Relaxed structures from a DFT study of Y on N's site in free-standing monolayer h-BN

They can include metastable forms and reference structures, such as a clean host or a free molecule. Learned potentials proposed many of the starting structures, and made any amorphous part.

A slab (B81N80Y, charge +1, net moment 1 μB), relaxed in r2SCAN+rVV10:
162
Lattice="22.4948 0 0 -11.2474 19.4811 0 0 0 16" pbc="T T F"
Y -0.928 1.989 6.846
B -11.211 19.419 7.915
N 10.021 18.744 8.245
N 11.254 16.57 8.332
N -10.001 18.745 8.292
B 11.252 15.126 8.432
B 10.012 17.285 8.351
B 12.497 17.295 8.4
B 10 12.967 8.523
N 7.507 14.424 8.544
N 10.002 14.412 8.462
N 12.499 14.413 8.51
B 8.757 15.134 8.491
N 8.764 16.585 8.474
N -0.001 5.815 8.617
N 2.483 5.767 8.603
B 1.256 6.524 8.592
B 3.741 6.492 8.642
N 3.744 7.934 8.608
N -1.251 7.959 8.649
N 1.251 7.956 8.583
B 0.002 8.682 8.617
B 2.505 8.674 8.59
B 4.998 8.655 8.624
N 0.001 10.118 8.63
N 2.502 10.113 8.595
N 4.999 10.098 8.599
N 7.497 10.088 8.615
N 9.997 10.084 8.641
B 1.254 10.84 8.623
B 3.754 10.831 8.6
B 6.251 10.817 8.596
B 8.748 10.807 8.602
B 11.248 10.805 8.629
N 11.249 12.248 8.561
N 3.755 12.274 8.613
N 6.252 12.262 8.579
N 8.75 12.251 8.551
N 13.747 12.254 8.635
B 5.006 12.991 8.605
B 7.503 12.977 8.556
B 12.498 12.969 8.568
N 5.011 14.437 8.63
B 13.743 15.14 8.574
B 6.262 15.152 8.604
N -8.759 16.587 8.561
N 6.275 16.602 8.647
B 7.527 17.312 8.597
B 8.827 19.457 8.6
N 1.196 3.604 8.651
B 2.476 4.326 8.671
B 0.004 4.401 8.687
N -2.486 5.781 8.735
N 4.977 5.758 8.72
B -1.252 6.529 8.667
B 6.236 6.482 8.731
N -3.745 7.941 8.742
N 6.241 7.924 8.668
N 8.742 7.922 8.723
B 7.495 8.645 8.669
B 9.995 8.642 8.711
B -2.503 8.678 8.694
N -4.998 10.103 8.735
N -2.5 10.115 8.692
N 12.498 10.086 8.684
N 14.998 10.092 8.728
B -3.752 10.834 8.718
B -1.25 10.841 8.672
B 13.747 10.811 8.683
B 16.244 10.822 8.724
N -6.251 12.265 8.705
N -3.752 12.276 8.725
N -1.249 12.281 8.698
N 1.254 12.281 8.653
B -5.004 12.994 8.725
B -2.502 13.001 8.731
B 0.002 13.003 8.698
B 2.506 13 8.653
B 14.994 12.981 8.664
N -7.504 14.426 8.651
N -5.007 14.438 8.743
N 0.003 14.445 8.746
N 2.509 14.444 8.698
B -6.259 15.155 8.714
B 3.762 15.161 8.694
N -6.269 16.602 8.746
B -7.521 17.318 8.684
B 5.025 17.321 8.748
N 7.561 18.766 8.69
B -8.812 19.475 8.656
N 20.188 1.442 8.794
N -1.209 3.628 8.773
N 3.694 3.592 8.801
B -2.479 4.349 8.802
B 4.965 4.316 8.805
N 7.482 5.759 8.803
N 17.515 5.766 8.843
B -3.744 6.504 8.776
B 8.739 6.48 8.795
B 11.245 6.481 8.836
B 16.254 6.489 8.845
N 11.247 7.922 8.767
N 13.751 7.925 8.798
N 16.253 7.93 8.797
B 12.497 8.644 8.751
B -4.999 8.662 8.76
B 14.998 8.651 8.776
N -2.503 14.443 8.768
B -3.757 15.162 8.783
B -1.251 15.165 8.789
B 1.257 15.164 8.755
N -3.764 16.605 8.834
N -1.252 16.607 8.846
N 1.26 16.608 8.817
N 3.771 16.606 8.757
B -5.02 17.322 8.831
B 2.516 17.324 8.824
N -7.551 18.766 8.76
N 5.046 18.768 8.829
B 6.305 19.477 8.818
B 7.469 0.001 8.931
B 9.99 0.002 8.94
B 12.509 0.002 8.925
B 15.03 0.001 8.889
N 2.326 1.431 8.893
N 4.913 1.442 8.912
N 7.456 1.444 8.946
N 15.043 1.444 8.93
N 17.588 1.444 8.878
B 3.638 2.148 8.885
B 1.036 2.172 8.92
B 6.192 2.156 8.92
B 8.723 2.159 8.949
B 13.771 2.16 8.949
B 16.3 2.16 8.919
B 18.848 2.161 8.877
N 6.211 3.599 8.88
N 8.729 3.601 8.921
N 11.247 3.602 8.942
N 13.765 3.601 8.943
N 16.282 3.601 8.923
N 18.795 3.601 8.878
B 7.475 4.318 8.872
B 9.989 4.319 8.909
B 12.502 4.32 8.926
B 15.014 4.322 8.921
B 17.521 4.326 8.89
N 9.991 5.76 8.853
N 12.501 5.761 8.88
N 15.01 5.763 8.883
B 13.751 6.484 8.857
B -2.51 17.324 8.873
B 0.003 17.325 8.864
N -5.037 18.766 8.895
N -2.517 18.767 8.924
N 0.004 18.767 8.918
N 2.525 18.768 8.887
B -6.299 19.479 8.876
N 9.986 1.444 8.961
N 12.513 1.444 8.955
B 11.247 2.16 8.958
B -0.963 2.202 9.154

A slab (B81N80Y, charge +1, net moment 1 μB), relaxed in r2SCAN+rVV10:
162
Lattice="22.4948 0 0 -11.2474 19.4811 0 0 0 16" pbc="T T F"
Y -0.526 1.631 6.757
B 1.387 2.239 8.126
N 2.542 1.474 8.526
N 1.303 3.632 8.554
B 2.501 0.041 8.689
B 22.416 0.025 8.673
B 0.056 4.313 8.732
B 3.783 2.185 8.763
N -1.206 3.521 8.795
N 3.782 3.626 8.806
B 2.543 4.35 8.778
N -10.039 18.834 8.76
N -7.514 18.785 8.836
B 4.999 0.014 8.906
N 5.011 1.456 8.907
B 20.01 4.295 8.896
N -2.48 5.732 8.901
N 0.016 5.742 8.868
N 2.519 5.778 8.925
B -1.234 6.473 8.916
B 1.268 6.488 8.928
N -8.771 16.632 8.912
B -7.51 17.34 8.908
B -10.019 17.36 8.886
N 9.962 18.755 8.917
N 19.983 1.42 9.023
B 21.241 2.079 8.978
B 6.262 2.174 9.003
N 6.265 3.616 9.02
N 18.758 3.589 8.982
B 5.025 4.343 8.955
B 17.495 4.324 9.025
N 5.015 5.781 9.024
N 17.506 5.76 8.994
B -3.739 6.475 8.955
B 3.769 6.502 9.013
B 16.25 6.491 9.031
N -3.74 7.916 8.97
N -1.242 7.912 8.966
N 1.255 7.925 9.002
N 16.253 7.931 9.018
B -2.493 8.645 8.981
B 0.005 8.647 9.007
B -4.993 8.651 8.996
B 15.001 8.66 9.043
N -4.996 10.095 9.002
N -2.498 10.087 9.011
N 14.999 10.103 9.031
B -6.247 10.825 9.014
B -3.748 10.818 9.013
B -1.25 10.815 9.049
B 13.749 10.829 9.048
N -6.253 12.271 9.008
N -3.753 12.262 9.029
N 13.746 12.276 9.027
B -7.502 12.999 9.006
B -5.003 12.991 9.018
B 12.497 12.997 9.04
N -7.51 14.449 8.983
N -5.009 14.437 9.018
N 12.492 14.447 9.003
B -8.759 15.176 8.967
B -6.257 15.165 8.989
B 11.244 15.162 9.019
N -6.264 16.612 8.966
N 11.237 16.616 8.955
B -5.006 17.325 9.003
B 9.98 17.303 9.002
N -5.006 18.769 8.991
B 8.708 19.441 9.047
B 7.496 0.005 9.059
N 7.503 1.448 9.068
N 17.488 1.436 9.129
B 8.753 2.169 9.122
B 16.233 2.163 9.14
B 18.719 2.158 9.055
N 8.757 3.612 9.127
N 16.252 3.603 9.092
B 7.513 4.337 9.09
B 14.997 4.33 9.111
N 7.51 5.779 9.11
N 10.007 5.777 9.147
N 12.505 5.775 9.133
N 15.004 5.77 9.079
B 6.264 6.502 9.092
B 8.759 6.5 9.138
B 11.255 6.499 9.138
B 13.752 6.496 9.099
N 3.758 7.939 9.075
N 6.258 7.942 9.129
N 8.757 7.943 9.146
N 11.255 7.942 9.127
N 13.754 7.939 9.078
B 2.506 8.655 9.065
B 5.008 8.662 9.124
B 10.006 8.664 9.138
B 12.503 8.663 9.097
N 0 10.088 9.054
N 2.499 10.095 9.114
N 10.004 10.108 9.134
N 12.502 10.107 9.081
B 1.249 10.815 9.105
B 11.252 10.829 9.101
N -1.254 12.258 9.081
N 1.245 12.258 9.144
N 11.25 12.275 9.083
B -2.504 12.984 9.064
B -0.006 12.981 9.129
B 9.999 12.991 9.11
N -2.507 14.429 9.083
N 9.997 14.439 9.087
B -1.258 15.149 9.13
B 8.742 15.144 9.131
B -3.756 15.155 9.052
N -3.759 16.6 9.055
N -1.258 16.594 9.146
N 8.737 16.592 9.109
B -2.507 17.318 9.105
N 7.477 18.746 9.147
N -2.505 18.762 9.113
B 9.993 0.001 9.158
B 12.489 -0.001 9.211
N 9.999 1.445 9.159
N 12.496 1.443 9.198
N 14.993 1.441 9.188
B 11.247 2.167 9.178
B 13.741 2.165 9.183
N 11.253 3.61 9.167
N 13.752 3.608 9.153
B 10.005 4.334 9.15
B 12.5 4.332 9.154
B 7.508 8.663 9.15
N 5.002 10.102 9.159
N 7.504 10.106 9.166
B 3.749 10.818 9.157
B 6.252 10.822 9.177
B 8.753 10.826 9.154
N 3.745 12.26 9.19
N 6.248 12.265 9.195
N 8.751 12.271 9.152
B 2.494 12.98 9.185
B 4.995 12.98 9.208
B 7.497 12.983 9.18
N -0.008 14.425 9.157
N 2.492 14.424 9.212
N 4.992 14.424 9.226
N 7.494 14.428 9.183
B 1.241 15.146 9.198
B 3.74 15.144 9.232
B 6.24 15.14 9.212
N 1.241 16.591 9.214
N 3.74 16.589 9.243
N 6.237 16.586 9.213
B -0.009 17.314 9.187
B 2.488 17.311 9.234
B 4.985 17.307 9.233
B 7.481 17.296 9.162
N -0.006 18.758 9.193
N 2.492 18.757 9.231
N 4.988 18.754 9.222
B 3.735 19.478 9.219
B 6.225 19.471 9.178

A slab (B81N80Y, charge +1, net moment 3 μB), relaxed in r2SCAN+rVV10:
162
Lattice="22.4948 0 0 -11.2474 19.4811 0 0 0 16" pbc="T T F"
Y -0.854 1.933 6.814
B -0.002 0.01 8.343
B 1.24 2.161 8.341
B 2.502 -0.001 8.448
N 2.475 1.444 8.44
N -10.01 18.78 8.441
B 4.998 0.002 8.532
N 4.987 1.445 8.538
B 3.743 2.167 8.519
N 1.238 3.596 8.545
N -8.755 16.604 8.536
B -7.5 17.317 8.53
B 12.492 17.321 8.519
N -7.506 18.764 8.498
N 10.002 18.776 8.549
B 7.497 0.001 8.584
B 9.997 0.001 8.626
N 7.493 1.444 8.581
N 9.997 1.444 8.613
N 12.5 1.444 8.644
B 6.246 2.166 8.568
B 8.747 2.165 8.598
B 11.248 2.165 8.624
B 13.748 2.165 8.648
N 3.744 3.606 8.552
N 6.246 3.607 8.58
N 8.747 3.608 8.598
N 11.249 3.607 8.613
N 13.75 3.607 8.631
N 16.252 3.606 8.647
B 2.506 4.328 8.588
B 5.002 4.33 8.587
B 7.5 4.33 8.598
B 9.998 4.329 8.607
B 12.497 4.33 8.618
B 14.995 4.33 8.635
N 2.498 5.765 8.646
N 4.998 5.77 8.624
N 7.498 5.771 8.612
N 9.999 5.772 8.608
N 12.499 5.771 8.611
N 14.999 5.771 8.625
N 17.5 5.768 8.644
B 6.252 6.494 8.631
B 8.75 6.494 8.617
B 11.248 6.494 8.61
B 13.746 6.494 8.615
B 16.245 6.495 8.633
N 8.749 7.936 8.628
N 11.249 7.936 8.611
N 13.748 7.936 8.609
N 16.248 7.934 8.628
B -4.999 8.657 8.642
B 9.999 8.658 8.622
B 12.497 8.658 8.608
B 14.996 8.658 8.616
N -4.998 10.099 8.639
N 9.999 10.101 8.627
N 12.498 10.101 8.605
N 14.997 10.1 8.609
B -6.249 10.823 8.62
B 11.248 10.821 8.615
B 13.747 10.822 8.603
N -6.249 12.266 8.609
N -3.75 12.265 8.65
N 11.248 12.266 8.611
N 13.747 12.267 8.594
B -7.499 12.988 8.593
B -5 12.988 8.622
B 9.999 12.985 8.631
B 12.497 12.986 8.594
N -7.502 14.434 8.577
N -5.001 14.432 8.607
N 9.999 14.432 8.624
N 12.496 14.433 8.578
B 11.248 15.149 8.587
B -8.75 15.154 8.564
B -6.25 15.152 8.581
B -3.75 15.152 8.623
N -6.253 16.598 8.559
N -3.752 16.597 8.605
N 11.246 16.601 8.553
B -5 17.317 8.574
B -2.5 17.317 8.624
B 10.002 17.311 8.592
N -5.004 18.762 8.561
N -2.502 18.761 8.61
B 12.497 0.001 8.664
B 14.997 0 8.689
N 15.004 1.444 8.665
N 17.512 1.442 8.664
N 20.036 1.441 8.709
B 16.248 2.166 8.66
B 18.748 2.166 8.679
N -1.228 3.574 8.705
N 18.754 3.603 8.675
B -2.499 4.327 8.674
B 0.013 4.341 8.663
B 17.493 4.331 8.658
N -2.491 5.759 8.654
N 0.003 5.769 8.68
B -3.749 6.492 8.653
B -1.247 6.497 8.684
B 1.257 6.498 8.676
B 3.754 6.493 8.654
N -3.746 7.93 8.656
N -1.248 7.932 8.69
N 1.252 7.933 8.696
N 3.75 7.933 8.683
N 6.249 7.935 8.656
B -2.499 8.659 8.677
B 0.003 8.659 8.703
B 2.504 8.659 8.702
B 5.002 8.658 8.682
B 7.501 8.658 8.65
N -2.499 10.098 8.679
N 0.001 10.098 8.71
N 2.501 10.099 8.718
N 5.001 10.1 8.702
N 7.5 10.1 8.665
B -3.75 10.823 8.657
B -1.249 10.823 8.698
B 1.252 10.823 8.72
B 3.752 10.822 8.719
B 6.251 10.822 8.692
B 8.75 10.821 8.65
N -1.25 12.264 8.695
N 1.251 12.265 8.725
N 3.751 12.265 8.73
N 6.251 12.266 8.704
N 8.75 12.266 8.656
B -2.5 12.988 8.669
B 0 12.987 8.71
B 2.501 12.987 8.731
B 5.001 12.986 8.723
B 7.501 12.985 8.685
N -2.501 14.431 8.656
N 0 14.431 8.703
N 2.501 14.431 8.73
N 5.002 14.43 8.727
N 7.502 14.432 8.689
B 6.25 15.148 8.712
B 8.751 15.148 8.658
B -1.25 15.152 8.674
B 1.25 15.152 8.714
B 3.75 15.151 8.73
N -1.251 16.596 8.657
N 1.251 16.596 8.702
N 3.752 16.596 8.724
N 6.253 16.595 8.71
N 8.753 16.6 8.653
B 0 17.317 8.673
B 2.5 17.316 8.708
B 5 17.314 8.717
B 7.499 17.308 8.687
N 0.001 18.761 8.654
N 2.503 18.761 8.689
N 5.004 18.761 8.705
N 7.503 18.759 8.692
B 6.248 19.477 8.696
B 8.744 19.464 8.67
B -1.247 2.164 9.186

A slab (B81N80Y, charge +2), relaxed in HSE06:
162
Lattice="22.4557 0 0 -11.2278 19.4472 0 0 0 16" pbc="T T F"
B 5.002 8.65 6.85
N 2.494 10.079 6.837
N 4.994 10.086 6.811
N 7.492 10.087 6.819
B 1.244 10.8 6.849
B 3.742 10.802 6.807
B 6.242 10.803 6.796
B 8.739 10.804 6.822
N 1.24 12.239 6.832
N 3.738 12.241 6.786
N 6.237 12.244 6.771
N 8.736 12.248 6.799
B 2.487 12.96 6.802
B 4.984 12.958 6.768
B 7.483 12.957 6.773
B 9.981 12.96 6.825
N 2.485 14.402 6.8
N 4.982 14.401 6.763
N 7.481 14.403 6.764
N 9.979 14.413 6.825
B 1.236 15.123 6.831
B 3.73 15.12 6.785
B 6.225 15.114 6.762
B 8.722 15.11 6.79
N 1.236 16.565 6.847
N 3.732 16.563 6.807
N 6.226 16.56 6.784
N 8.721 16.562 6.804
B 2.481 17.284 6.841
B 4.971 17.28 6.816
B 7.459 17.267 6.811
B 9.978 0.005 6.945
B 12.467 0.002 6.904
B 14.953 -0.001 6.899
N 12.475 1.442 6.933
N 14.969 1.438 6.947
B 11.231 2.166 6.948
N 9.992 5.768 6.942
B 3.767 6.501 6.944
B 6.258 6.494 6.93
B 8.749 6.491 6.923
B 11.24 6.488 6.94
N 1.252 7.913 6.919
N 3.753 7.928 6.879
N 6.248 7.928 6.872
N 8.744 7.929 6.886
N 11.238 7.927 6.921
B 0.001 8.637 6.925
B 2.501 8.644 6.873
B 7.497 8.648 6.856
B 9.991 8.647 6.886
B 12.484 8.645 6.933
N -2.497 10.073 6.946
N -0.003 10.074 6.891
N 9.988 10.089 6.859
N 12.481 10.088 6.917
B -1.252 10.799 6.907
B 11.234 10.804 6.878
B 13.727 10.805 6.935
N -3.751 12.245 6.938
N -1.256 12.24 6.89
N 11.23 12.252 6.867
N 13.721 12.253 6.932
B -4.997 12.968 6.948
B -2.503 12.964 6.911
B -0.009 12.962 6.856
B 12.475 12.965 6.905
N -2.509 14.409 6.91
N -0.012 14.404 6.854
N 12.468 14.421 6.928
B -3.753 15.13 6.94
B -1.258 15.126 6.887
B 11.221 15.12 6.889
N -1.261 16.569 6.901
N 11.216 16.587 6.939
B -2.503 17.292 6.944
B -0.01 17.287 6.884
B 9.954 17.257 6.865
N -0.008 18.729 6.908
N 2.485 18.726 6.877
N 4.976 18.722 6.876
N 7.46 18.715 6.891
N 9.946 18.723 6.919
B 6.205 19.441 6.925
B 7.488 0.011 7.028
B 22.318 0.051 7.043
N 7.489 1.45 7.043
N 9.982 1.445 6.961
N 17.464 1.43 7.01
B 8.745 2.171 6.994
B 13.72 2.163 6.95
B 16.208 2.159 6.993
N 8.744 3.608 6.985
N 11.236 3.605 6.957
N 13.731 3.601 6.974
N 16.229 3.594 7.027
B 7.508 4.336 7
B 9.994 4.33 6.959
B 12.483 4.326 6.963
B 14.975 4.321 7.001
N 2.518 5.774 6.994
N 5.007 5.77 6.981
N 7.5 5.77 6.952
N 12.486 5.765 6.963
N 14.981 5.759 7.005
B -3.729 6.46 7.046
B -1.24 6.47 7.028
B 1.261 6.484 6.985
B 13.732 6.484 6.977
B 16.226 6.477 7.019
N -3.732 7.9 7.011
N -1.243 7.903 6.973
N 13.732 7.924 6.966
N 16.227 7.916 7.003
B -4.983 8.634 6.996
B -2.493 8.633 6.975
B 14.977 8.642 6.976
N -4.989 10.077 6.974
N 14.974 10.085 6.962
B -6.236 10.803 6.963
B -3.744 10.8 6.952
N -6.245 12.251 6.956
B -7.49 12.971 6.95
N -7.502 14.427 6.97
N -5.007 14.417 6.955
B -6.249 15.136 6.978
B 13.709 15.139 6.977
N -8.765 16.609 7.049
N -6.263 16.591 7.014
N -3.76 16.577 6.962
B -4.998 17.297 7.011
N -2.504 18.734 6.97
B 8.669 19.423 6.97
N 19.962 1.403 7.141
B 6.263 2.18 7.11
B 18.695 2.15 7.088
N 6.256 3.613 7.078
N 18.734 3.576 7.109
B -2.471 4.278 7.123
B 5.025 4.344 7.09
B 17.471 4.313 7.061
B 2.545 4.365 7.148
N -2.47 5.715 7.076
N 0.011 5.741 7.055
N 17.48 5.746 7.051
B -7.499 17.305 7.06
B 12.443 17.302 7.059
N -5.004 18.742 7.067
B 5 0.02 7.155
N 5 1.457 7.225
B 21.203 2.073 7.208
N -1.185 3.504 7.196
N 3.771 3.618 7.233
B 0.028 4.325 7.192
N -10.051 18.819 7.233
N -7.514 18.764 7.153
B 2.506 0.048 7.272
N 1.295 3.653 7.309
B 3.798 2.2 7.361
N 2.514 1.465 7.634
B 1.357 2.361 7.817
Y 0.779 0.705 9.238

A slab (B81N80Y, charge +2, net moment 2 μB), relaxed in HSE06:
162
Lattice="22.4557 0 0 -11.2278 19.4472 0 0 0 16" pbc="T T F"
Y -0.581 1.123 6.87
B 1.292 2.187 8.524
N 2.481 1.435 8.708
N 1.235 3.593 8.709
N 9.992 18.74 8.744
N 19.975 1.447 8.782
B 3.758 2.17 8.8
N 3.74 3.601 8.795
B 2.51 4.331 8.8
B 8.708 19.434 8.828
B 2.524 0 8.871
B 5.004 0.004 8.933
B 17.45 0.003 8.913
N 4.985 1.443 8.878
N 17.467 1.445 8.919
B 6.245 2.166 8.914
B 18.681 2.182 8.9
B 21.173 2.215 8.883
N 6.237 3.603 8.902
B 0.015 4.347 8.883
B 5.001 4.328 8.868
B 7.49 4.326 8.946
N 2.494 5.757 8.88
N 4.99 5.761 8.9
B 1.258 6.493 8.941
B 3.751 6.487 8.912
B 6.244 6.485 8.942
B 8.733 15.109 8.943
N 6.244 16.569 8.929
N 8.738 16.567 8.88
N 11.23 16.566 8.945
B 7.48 17.272 8.893
B 9.982 17.25 8.858
N -7.487 18.732 8.947
N 4.995 18.732 8.944
N 7.491 18.731 8.871
B -11.195 19.392 8.851
B 7.491 0.004 8.983
B 9.981 0.003 9.009
B 12.473 0.003 9.009
B 14.963 0.004 8.978
N 7.483 1.443 8.957
N 9.979 1.443 9
N 12.475 1.443 9.014
N 14.971 1.444 8.992
B 8.735 2.165 8.978
B 11.226 2.165 9.013
B 13.715 2.166 9.017
B 16.202 2.17 8.983
N -1.241 3.603 8.968
N 8.732 3.603 8.975
N 11.226 3.603 9.02
N 13.721 3.604 9.037
N 16.216 3.604 9.022
N 18.713 3.604 8.987
B 9.98 4.325 9.005
B 12.47 4.326 9.041
B 17.448 4.334 9.039
B 19.939 4.345 9.028
N 0.003 5.758 8.962
N 7.485 5.763 8.957
N 9.979 5.763 9.014
B -1.248 6.492 9.045
B 8.735 6.484 8.994
B 11.226 6.484 9.045
N 1.25 7.92 8.988
N 3.743 7.92 8.952
N 6.238 7.922 8.965
N 8.733 7.923 9.006
B 0.003 8.647 9.041
B 2.501 8.647 8.982
B 4.995 8.644 8.968
B 7.488 8.642 8.991
B 9.98 8.641 9.035
N 2.497 10.082 9.004
N 4.992 10.082 8.984
N 7.486 10.083 8.999
N 9.98 10.083 9.038
B 1.25 10.806 9.032
B 3.746 10.804 8.997
B 6.24 10.801 8.991
B 8.734 10.798 9.015
N 1.249 12.244 9.035
N 3.745 12.245 9
N 6.24 12.244 8.987
N 8.734 12.243 9.003
N 11.228 12.243 9.05
B 2.497 12.965 9.015
B 4.991 12.962 8.988
B 7.486 12.957 8.984
B 9.981 12.953 9.014
N 0.002 14.407 9.046
N 2.498 14.407 9.009
N 4.994 14.407 8.975
N 7.489 14.405 8.958
N 9.982 14.404 8.979
N 12.475 14.404 9.049
B 1.248 15.126 9.025
B 3.743 15.124 8.988
B 6.237 15.118 8.954
B 11.23 15.105 8.996
N -8.733 16.566 9.039
N -3.744 16.569 9.049
N -1.247 16.569 9.039
N 1.25 16.569 9.016
N 3.747 16.569 8.978
B -7.477 17.281 9.024
B -4.985 17.287 9.031
B -2.493 17.288 9.034
B 0 17.288 9.024
B 2.493 17.288 8.997
B 4.986 17.285 8.951
B 12.485 17.257 8.998
N -9.974 18.731 8.95
N -4.992 18.731 8.982
N -2.496 18.73 9.009
N 0.001 18.73 9.015
N 2.498 18.73 8.994
B 14.959 4.329 9.051
N -2.495 5.762 9.067
N 12.474 5.763 9.058
N 14.968 5.764 9.082
N 17.464 5.763 9.087
B 13.717 6.486 9.082
B 16.208 6.489 9.101
B 18.703 6.493 9.095
N -3.743 7.922 9.115
N -1.246 7.918 9.071
N 11.227 7.923 9.056
N 13.721 7.923 9.098
N 16.216 7.923 9.12
B -2.497 8.648 9.103
B 12.473 8.642 9.083
B 14.966 8.645 9.116
B 17.46 8.647 9.126
N -4.991 10.084 9.13
N -2.494 10.082 9.107
N 0.002 10.081 9.055
N 12.475 10.083 9.086
N 14.969 10.084 9.121
B -6.24 10.803 9.127
B -3.744 10.805 9.12
B -1.247 10.806 9.084
B 11.227 10.798 9.061
B 13.721 10.8 9.105
N -6.238 12.245 9.12
N -3.743 12.245 9.112
N -1.247 12.244 9.08
N 13.722 12.244 9.099
B -4.99 12.964 9.113
B -2.494 12.966 9.093
B 0.001 12.966 9.055
B 12.476 12.954 9.07
B 14.971 12.959 9.107
N -7.486 14.405 9.091
N -4.992 14.407 9.096
N -2.495 14.407 9.078
B -6.235 15.122 9.085
B -3.741 15.126 9.078
B -1.246 15.127 9.056
B 13.727 15.112 9.065
N -6.241 16.57 9.053

A slab (B81N80Y, charge +2), relaxed in HSE06:
162
Lattice="22.4557 0 0 -11.2278 19.4472 0 0 0 16" pbc="T T F"
Y -0.604 1.122 6.844
B 1.311 2.19 8.475
N 2.489 1.434 8.69
N 19.97 1.445 8.742
N 1.238 3.593 8.675
N 9.992 18.741 8.718
B 3.763 2.17 8.792
N 3.743 3.601 8.784
B 2.512 4.331 8.781
B 9.983 17.251 8.84
N 7.489 18.729 8.842
B -11.198 19.402 8.842
B 8.705 19.432 8.8
B 2.525 0.002 8.872
B 5.005 0.004 8.95
B 17.448 0.003 8.882
N 4.988 1.443 8.886
N 17.465 1.445 8.882
B 6.247 2.166 8.926
B 18.678 2.181 8.861
B 21.176 2.204 8.862
N -1.238 3.596 8.949
N 6.238 3.603 8.912
B 0.016 4.343 8.859
B 5.003 4.328 8.87
N 0.004 5.755 8.945
N 2.495 5.756 8.872
N 4.992 5.761 8.907
B 1.258 6.491 8.933
B 3.752 6.486 8.916
B 6.236 15.117 8.95
B 8.733 15.109 8.937
N 6.243 16.567 8.912
N 8.738 16.567 8.862
N 11.229 16.568 8.941
B 4.985 17.283 8.936
B 7.479 17.27 8.871
N 4.993 18.73 8.921
B 7.491 0.003 9.008
B 9.982 0.003 9.029
B 12.472 0.003 9.013
B 14.962 0.003 8.962
N 7.484 1.443 8.976
N 9.98 1.443 9.017
N 12.475 1.443 9.015
N 14.97 1.443 8.973
B 8.736 2.165 8.996
B 11.226 2.164 9.023
B 13.715 2.166 9.009
B 16.201 2.17 8.956
N 8.732 3.603 8.992
N 11.227 3.603 9.031
N 13.722 3.603 9.033
N 16.216 3.604 8.999
N 18.713 3.602 8.955
B 7.491 4.326 8.962
B 9.981 4.325 9.021
B 12.471 4.326 9.047
B 14.96 4.328 9.041
B 17.448 4.333 9.015
B 19.942 4.34 9.004
N -2.494 5.758 9.05
N 7.486 5.763 8.975
N 9.98 5.763 9.034
B -1.247 6.489 9.035
B 6.244 6.485 8.958
B 8.735 6.484 9.016
N 1.25 7.918 8.993
N 3.744 7.919 8.965
N 6.239 7.922 8.986
N 8.733 7.923 9.031
B 2.501 8.645 8.995
B 4.995 8.643 8.988
B 7.488 8.642 9.015
N 2.497 10.081 9.026
N 4.992 10.082 9.007
N 7.486 10.083 9.022
B 3.746 10.803 9.02
B 6.24 10.801 9.013
B 8.734 10.799 9.037
N 3.745 12.243 9.022
N 6.24 12.244 9.004
N 8.734 12.243 9.019
B 2.496 12.963 9.04
B 4.991 12.961 9.003
B 7.486 12.957 8.995
B 9.981 12.954 9.027
N 2.498 14.406 9.029
N 4.994 14.406 8.981
N 7.489 14.405 8.957
N 9.982 14.404 8.982
B 1.248 15.125 9.049
B 3.742 15.123 8.996
B 11.23 15.107 9.002
N 1.25 16.568 9.033
N 3.747 16.568 8.976
B -7.478 17.283 9.048
B 0 17.287 9.046
B 2.493 17.287 9
B 12.483 17.262 9.003
N -9.978 18.739 8.954
N -7.487 18.733 8.962
N -4.992 18.731 9.008
N -2.496 18.729 9.036
N 0.001 18.729 9.03
N 2.497 18.729 8.99
N 12.474 5.763 9.07
N 14.969 5.763 9.08
N 17.464 5.762 9.073
B 11.226 6.484 9.064
B 13.717 6.486 9.092
B 16.209 6.488 9.099
B 18.704 6.49 9.086
N -3.742 7.92 9.118
N -1.245 7.915 9.073
N 11.227 7.923 9.079
N 13.722 7.923 9.115
N 16.217 7.923 9.13
B -2.496 8.645 9.113
B 0.003 8.645 9.051
B 9.981 8.642 9.06
B 12.473 8.643 9.105
B 14.966 8.644 9.134
B 17.461 8.646 9.138
N -2.494 10.08 9.13
N 0.002 10.079 9.077
N 9.981 10.083 9.063
N 12.475 10.084 9.112
N 14.97 10.084 9.146
B -3.743 10.804 9.149
B -1.246 10.804 9.112
B 1.25 10.804 9.058
B 11.228 10.799 9.085
B 13.722 10.801 9.132
N -3.743 12.244 9.149
N -1.247 12.242 9.116
N 1.249 12.243 9.065
N 11.228 12.244 9.071
N 13.722 12.245 9.127
B -2.494 12.965 9.132
B 0.001 12.964 9.089
B 12.476 12.956 9.092
B 14.971 12.96 9.139
N -7.488 14.407 9.122
N -4.992 14.407 9.136
N -2.496 14.406 9.119
N 0.001 14.405 9.08
N 12.474 14.406 9.067
B -6.236 15.123 9.121
B -3.741 15.126 9.118
B -1.247 15.126 9.093
B 13.726 15.115 9.087
N -8.735 16.57 9.056
N -6.242 16.571 9.086
N -3.745 16.569 9.087
N -1.248 16.568 9.071
B -4.985 17.287 9.064
B -2.493 17.288 9.067
N -4.991 10.082 9.154
B -6.239 10.803 9.156
N -6.239 12.245 9.155
B -4.99 12.964 9.151
